Relaxed structures: Fd-3m ScNi2(100) on Pmn21 AgCd2GaS4(100)

2 cells of ScNi2(100) on 1 of AgCd2GaS4(100), with [010] along [001]; the film is strained by +0.9% and −3.3% in the plane and +1.5% along its normal. The learned potential PET-MAD placed the film on the substrate, for up to three pairs of terminations. DFT then relaxed up to 6 Å on each side of the interface, with the rest of the substrate held and the rest of the film rigid, and the same atoms of each slab alone.

The interface (6 Ag, 12 Cd, 6 Ga, 28 Ni, 24 S and 14 Sc atoms), relaxed in r2SCAN+rVV10:
90
Lattice="6.6091 0 0 0 6.9023 0 0 0 48" pbc="T T F"
S 2.684 4.896 6.523
S 5.941 2.275 7.082
Cd 0.461 4.504 7.378
Cd 3.536 2.828 7.451
Ag 3.234 5.634 8.868
Ga 0.045 1.249 8.964
S 2.342 1.209 8.96
S 5.837 6.006 8.975
S 5.892 2.262 10.879
Cd 3.35 2.215 11.04
Cd 0.034 4.694 10.982
S 2.581 4.654 11.138
S 2.542 0.928 13.04
Ag 0.008 1.112 13.04
Ga 3.316 5.688 13.04
S 5.591 5.676 13.04
S 2.567 4.667 14.936
Cd 3.335 2.244 15.051
Cd 0.03 4.659 15.096
S 5.872 2.236 15.211
Ga 0.011 1.214 17.107
S 2.287 1.226 17.107
Ag 3.312 5.79 17.107
S 5.847 5.974 17.107
S 5.872 2.236 19.003
Cd 0.03 4.659 19.119
Cd 3.335 2.244 19.163
S 2.567 4.667 19.279
S 2.542 0.928 21.175
Ag 0.008 1.112 21.175
Ga 3.316 5.688 21.175
S 5.591 5.676 21.175
S 2.567 4.667 23.071
Cd 3.335 2.244 23.186
Cd 0.03 4.659 23.231
S 5.872 2.236 23.346
S 5.785 6.04 25.131
Ga 0.012 1.249 25.249
S 2.301 1.25 25.299
Ag 3.237 5.774 25.275
S 5.922 2.323 27.097
Cd 6.585 4.867 27.144
Cd 3.426 2.417 27.221
S 2.598 4.778 27.55
Ag 1.253 3.203 29.314
S 0.414 0.154 29.444
Ga 5.753 4.964 29.582
S 3.318 1.243 29.838
Sc 2.569 5.655 29.972
Sc 5.569 2.075 30.44
Ni 1.454 1.229 31.23
Ni 2.98 3.026 31.366
Ni 4.632 4.711 31.494
Ni 6.308 6.435 31.456
Sc 0.616 3.979 32.179
Sc 3.857 0.372 32.32
Ni 6.373 1.38 33.006
Ni 4.648 3.002 33.095
Ni 2.978 4.743 33.087
Ni 1.356 6.523 33.132
Sc 2.191 2.188 33.92
Sc 5.524 5.581 33.977
Ni 4.715 1.279 34.8
Ni 6.335 3.034 34.797
Ni 1.381 4.763 34.837
Ni 3.045 6.466 34.815
Sc 0.567 0.443 35.673
Sc 3.849 3.874 35.683
Ni 3.035 1.295 36.541
Ni 1.382 3.021 36.539
Ni 6.339 4.747 36.541
Ni 4.687 6.472 36.539
Sc 5.514 2.159 37.414
Sc 2.209 5.61 37.414
Ni 1.39 1.302 38.257
Ni 3.03 3.016 38.255
Ni 4.694 4.753 38.257
Ni 6.335 6.467 38.255
Sc 3.86 0.435 39.157
Sc 0.555 3.886 39.157
Ni 6.337 1.292 39.928
Ni 4.688 3.029 39.931
Ni 3.032 4.744 39.928
Ni 1.383 6.48 39.931
Sc 2.208 2.163 40.983
Sc 5.513 5.614 40.983
Ni 4.654 1.281 41.535
Ni 6.376 3.038 41.532
Ni 1.35 4.732 41.535
Ni 3.072 6.489 41.532

The slab of Pmn21 AgCd2GaS4(100) alone (6 Ag, 12 Cd, 6 Ga and 24 S atoms), relaxed in r2SCAN+rVV10:
48
Lattice="6.6091 0 0 0 6.9023 0 0 0 36" pbc="T T F"
S 2.684 4.896 6.508
S 5.941 2.275 7.066
Cd 3.536 2.828 7.436
Cd 0.461 4.504 7.362
Ga 0.045 1.249 8.948
S 2.342 1.209 8.945
Ag 3.234 5.634 8.852
S 5.837 6.006 8.959
S 5.892 2.262 10.863
Cd 3.35 2.215 11.024
Cd 0.034 4.694 10.966
S 2.581 4.654 11.122
S 2.542 0.928 13.024
Ag 0.008 1.112 13.024
Ga 3.316 5.688 13.024
S 5.591 5.676 13.024
S 2.567 4.667 14.92
Cd 3.335 2.244 15.035
Cd 0.03 4.659 15.08
S 5.872 2.236 15.195
Ga 0.011 1.214 17.092
S 2.287 1.226 17.092
Ag 3.312 5.79 17.092
S 5.847 5.974 17.092
S 5.872 2.236 18.988
Cd 3.335 2.244 19.148
Cd 0.03 4.659 19.103
S 2.567 4.667 19.263
S 2.542 0.928 21.159
Ag 0.008 1.112 21.159
Ga 3.316 5.688 21.159
S 5.591 5.676 21.159
S 2.567 4.667 23.055
Cd 3.335 2.244 23.171
Cd 0.03 4.659 23.215
S 5.872 2.236 23.331
Ga 0.014 1.216 25.22
S 2.292 1.281 25.244
Ag 3.342 5.87 25.161
S 5.882 5.957 25.246
S 5.871 2.236 27.109
S 2.549 4.666 27.319
Cd 6.596 4.676 27.343
Cd 3.33 2.247 27.368
Ag 0.213 0.591 28.786
Ga 3.577 6.023 28.766
S 2.596 0.964 29.399
S 5.554 5.466 29.492

The strained slab of Fd-3m ScNi2(100) alone (28 Ni and 14 Sc atoms), relaxed in r2SCAN+rVV10:
42
Lattice="6.6091 0 0 0 6.9023 0 0 0 24" pbc="T T F"
Sc 5.507 2.153 6.518
Sc 2.212 5.588 6.517
Ni 1.464 1.274 7.326
Ni 2.953 3.011 7.327
Ni 4.768 4.726 7.326
Ni 6.26 6.461 7.327
Sc 3.861 0.417 8.273
Sc 0.556 3.87 8.278
Ni 6.362 1.306 8.977
Ni 4.665 2.982 8.98
Ni 3.057 4.757 8.979
Ni 1.361 6.433 8.979
Sc 2.21 2.142 9.915
Sc 5.513 5.596 9.917
Ni 4.699 1.281 10.751
Ni 6.33 3.006 10.752
Ni 1.394 4.732 10.752
Ni 3.025 6.457 10.752
Sc 0.558 0.418 11.622
Sc 3.862 3.869 11.621
Ni 3.037 1.281 12.477
Ni 1.384 3.007 12.475
Ni 6.341 4.732 12.477
Ni 4.689 6.458 12.475
Sc 5.516 2.144 13.35
Sc 2.211 5.595 13.35
Ni 1.392 1.288 14.193
Ni 3.033 3.001 14.192
Ni 4.696 4.739 14.193
Ni 6.337 6.453 14.192
Sc 3.862 0.42 15.093
Sc 0.557 3.872 15.093
Ni 6.339 1.278 15.864
Ni 4.69 3.015 15.867
Ni 3.034 4.729 15.864
Ni 1.385 6.466 15.867
Sc 2.211 2.148 16.919
Sc 5.515 5.599 16.919
Ni 4.656 1.267 17.471
Ni 6.378 3.023 17.468
Ni 1.352 4.718 17.471
Ni 3.074 6.475 17.468

The interface (6 Ag, 12 Cd, 6 Ga, 28 Ni, 24 S and 14 Sc atoms), relaxed in r2SCAN+rVV10:
90
Lattice="6.6091 0 0 0 6.9023 0 0 0 50.4" pbc="T T F"
S 2.684 4.896 7.609
S 5.941 2.275 8.167
Cd 3.536 2.828 8.537
Cd 0.461 4.504 8.463
Ga 0.045 1.249 10.049
S 2.342 1.209 10.046
Ag 3.234 5.634 9.953
S 5.837 6.006 10.06
S 5.892 2.262 11.964
Cd 3.35 2.215 12.125
Cd 0.034 4.694 12.068
S 2.581 4.654 12.223
S 2.542 0.928 14.125
Ag 0.008 1.112 14.125
Ga 3.316 5.688 14.125
S 5.591 5.676 14.125
S 2.567 4.667 16.021
Cd 3.335 2.244 16.137
Cd 0.03 4.659 16.181
S 5.872 2.236 16.296
Ga 0.011 1.214 18.193
S 2.287 1.226 18.193
Ag 3.312 5.79 18.193
S 5.847 5.974 18.193
S 5.872 2.236 20.089
Cd 3.335 2.244 20.249
Cd 0.03 4.659 20.204
S 2.567 4.667 20.364
S 2.542 0.928 22.26
Ag 0.008 1.112 22.26
Ga 3.316 5.688 22.26
S 5.591 5.676 22.26
S 2.567 4.667 24.156
Cd 3.335 2.244 24.272
Cd 0.03 4.659 24.316
S 5.872 2.236 24.432
Ga 0.005 1.216 26.325
S 2.282 1.239 26.319
Ag 3.356 5.822 26.297
S 5.881 5.966 26.333
S 5.827 2.288 28.178
Cd 3.321 2.562 28.172
Cd 0.219 4.639 28.278
S 2.662 4.934 28.628
S 2.102 1.698 30.294
S 5.645 5.669 30.309
Ag 6.006 1.53 30.683
Ga 2.924 4.784 31.026
Ni 5.317 3.984 31.729
Ni 2.267 0.231 31.817
Ni 3.643 2.282 31.756
Ni 0.596 5.491 31.816
Sc 1.212 2.943 32.392
Sc 4.687 6.574 32.463
Ni 5.468 2.108 33.342
Ni 0.553 0.364 33.508
Ni 2.195 5.51 33.502
Ni 3.831 3.827 33.556
Sc 2.969 1.289 34.268
Sc 6.272 4.689 34.255
Ni 5.435 0.428 35.149
Ni 0.471 2.154 35.148
Ni 2.145 3.847 35.215
Ni 3.812 5.592 35.207
Sc 4.62 2.994 36.01
Sc 1.32 6.436 35.977
Ni 3.807 0.41 36.904
Ni 2.134 2.111 36.904
Ni 0.487 3.847 36.905
Ni 5.469 5.593 36.903
Sc 6.277 1.267 37.749
Sc 2.973 4.718 37.749
Ni 2.139 0.405 38.628
Ni 3.809 2.13 38.63
Ni 5.444 3.856 38.628
Ni 0.504 5.581 38.63
Sc 1.32 2.994 39.445
Sc 4.624 6.445 39.445
Ni 0.479 0.391 40.387
Ni 5.462 2.149 40.389
Ni 3.784 3.843 40.387
Ni 2.157 5.601 40.389
Sc 2.975 1.271 41.101
Sc 6.279 4.723 41.101
Ni 5.385 0.407 42.04
Ni 0.565 2.127 42.04
Ni 2.08 3.859 42.04
Ni 3.87 5.578 42.04
Sc 4.626 3.001 42.851
Sc 1.321 6.452 42.851

The strained slab of Fd-3m ScNi2(100) alone (28 Ni and 14 Sc atoms), relaxed in r2SCAN+rVV10:
42
Lattice="6.6091 0 0 0 6.9023 0 0 0 24" pbc="T T F"
Ni 2.175 0.413 6.508
Ni 3.754 2.138 6.507
Ni 5.479 3.864 6.508
Ni 0.449 5.589 6.507
Sc 1.311 3 7.035
Sc 4.616 6.451 7.035
Ni 0.496 0.422 8.106
Ni 5.432 2.127 8.106
Ni 3.8 3.873 8.106
Ni 2.127 5.578 8.106
Sc 2.964 1.275 8.884
Sc 6.269 4.726 8.884
Ni 5.453 0.41 9.79
Ni 0.473 2.139 9.79
Ni 2.149 3.861 9.79
Ni 3.778 5.59 9.79
Sc 4.616 3.001 10.668
Sc 1.311 6.452 10.668
Ni 3.797 0.414 11.516
Ni 2.13 2.135 11.516
Ni 0.492 3.865 11.516
Ni 5.434 5.586 11.516
Sc 6.267 1.274 12.368
Sc 2.962 4.725 12.368
Ni 2.129 0.412 13.248
Ni 3.798 2.137 13.249
Ni 5.433 3.863 13.248
Ni 0.494 5.588 13.249
Sc 1.309 3 14.064
Sc 4.614 6.452 14.064
Ni 0.469 0.398 15.006
Ni 5.451 2.156 15.009
Ni 3.773 3.849 15.006
Ni 2.146 5.607 15.009
Sc 2.964 1.278 15.721
Sc 6.269 4.729 15.721
Ni 5.374 0.414 16.66
Ni 0.554 2.134 16.659
Ni 2.07 3.865 16.66
Ni 3.859 5.585 16.659
Sc 4.615 3.008 17.47
Sc 1.311 6.459 17.47

The interface (6 Ag, 12 Cd, 6 Ga, 28 Ni, 24 S and 14 Sc atoms), relaxed in r2SCAN+rVV10:
90
Lattice="6.6091 0 0 0 6.9023 0 0 0 50.4" pbc="T T F"
S 2.26 1.436 7.648
S 5.91 5.937 7.744
Ga 0.283 0.88 8.375
Ag 3.529 6.31 8.357
Cd 3.299 2.227 9.8
S 5.863 2.232 9.827
Cd 0.031 4.655 9.777
S 2.572 4.667 10.031
S 2.583 0.946 11.897
S 5.599 5.622 11.9
Ga 3.32 5.684 11.924
Ag 0.047 1.029 11.989
S 2.567 4.667 13.815
Cd 3.335 2.244 13.93
Cd 0.03 4.659 13.975
S 5.872 2.236 14.09
Ga 0.011 1.214 15.987
S 2.287 1.226 15.987
Ag 3.312 5.79 15.987
S 5.847 5.974 15.987
S 5.872 2.236 17.883
Cd 3.335 2.244 18.043
Cd 0.03 4.659 17.998
S 2.567 4.667 18.158
S 2.542 0.928 20.054
Ag 0.008 1.112 20.054
Ga 3.316 5.688 20.054
S 5.591 5.676 20.054
S 2.567 4.667 21.95
Cd 3.335 2.244 22.066
Cd 0.03 4.659 22.11
S 5.872 2.236 22.226
Ga 0.011 1.214 24.122
S 2.287 1.226 24.122
Ag 3.312 5.79 24.122
S 5.847 5.974 24.122
S 5.87 2.225 26.006
Cd 6.605 4.654 26.135
Cd 3.353 2.281 26.152
S 2.522 4.668 26.276
Ag 0.001 0.908 28.064
S 2.531 1 28.146
Ga 3.284 5.771 28.096
S 5.53 5.515 28.238
S 5.705 2.019 30.237
S 2.344 5.179 30.183
Cd 3.032 1.338 30.65
Cd 6.197 4.801 30.624
Ni 5.551 0.375 31.731
Ni 3.845 5.6 31.748
Ni 0.64 2.068 31.768
Ni 2.325 3.704 31.75
Sc 4.748 2.948 32.444
Sc 1.438 6.397 32.391
Ni 5.619 5.467 33.311
Ni 2.31 2 33.402
Ni 3.968 0.307 33.497
Ni 0.684 3.76 33.476
Sc 6.414 1.176 34.219
Sc 3.099 4.649 34.228
Ni 5.566 3.796 35.12
Ni 0.605 5.533 35.12
Ni 2.271 0.335 35.151
Ni 3.924 2.074 35.154
Sc 1.446 2.918 35.947
Sc 4.752 6.367 35.949
Ni 0.619 0.331 36.861
Ni 5.587 2.066 36.856
Ni 3.93 3.792 36.862
Ni 2.269 5.503 36.858
Sc 3.099 1.199 37.704
Sc 6.404 4.65 37.704
Ni 5.571 0.337 38.583
Ni 0.631 2.062 38.585
Ni 2.266 3.788 38.583
Ni 3.935 5.513 38.585
Sc 4.751 2.925 39.4
Sc 1.446 6.376 39.4
Ni 3.911 0.323 40.342
Ni 2.284 2.081 40.345
Ni 0.606 3.774 40.342
Ni 5.588 5.532 40.345
Sc 6.406 1.203 41.057
Sc 3.102 4.654 41.057
Ni 2.207 0.339 41.995
Ni 3.996 2.058 41.995
Ni 5.511 3.79 41.995
Ni 0.692 5.51 41.995
Sc 1.448 2.933 42.806
Sc 4.753 6.384 42.806

The slab of Pmn21 AgCd2GaS4(100) alone (6 Ag, 12 Cd, 6 Ga and 24 S atoms), relaxed in r2SCAN+rVV10:
48
Lattice="6.6091 0 0 0 6.9023 0 0 0 36" pbc="T T F"
S 2.26 1.436 6.502
S 5.91 5.937 6.598
Ga 0.283 0.88 7.229
Ag 3.529 6.31 7.21
Cd 0.031 4.655 8.631
Cd 3.299 2.227 8.654
S 5.863 2.232 8.681
S 2.572 4.667 8.885
S 2.583 0.946 10.751
Ag 0.047 1.029 10.843
S 5.599 5.622 10.754
Ga 3.32 5.684 10.778
S 2.567 4.667 12.669
Cd 3.335 2.244 12.784
Cd 0.03 4.659 12.829
S 5.872 2.236 12.944
Ga 0.011 1.214 14.84
S 2.287 1.226 14.84
Ag 3.312 5.79 14.84
S 5.847 5.974 14.84
S 5.872 2.236 16.737
Cd 3.335 2.244 16.897
Cd 0.03 4.659 16.852
S 2.567 4.667 17.012
S 2.542 0.928 18.908
Ag 0.008 1.112 18.908
Ga 3.316 5.688 18.908
S 5.591 5.676 18.908
S 2.567 4.667 20.804
Cd 3.335 2.244 20.919
Cd 0.03 4.659 20.964
S 5.872 2.236 21.079
Ga 0.011 1.214 22.976
S 2.287 1.226 22.976
Ag 3.312 5.79 22.976
S 5.847 5.974 22.976
S 5.882 2.252 24.875
Cd 3.334 2.206 25.034
Cd 0.046 4.691 24.98
S 2.588 4.637 25.139
S 2.525 0.901 27.043
Ga 3.343 5.656 27.053
S 5.639 5.705 27.056
Ag 6.531 1.283 27.152
Cd 3.76 2.404 28.639
Cd 0.228 4.082 28.558
S 2.63 4.632 28.938
S 5.985 2.018 29.498
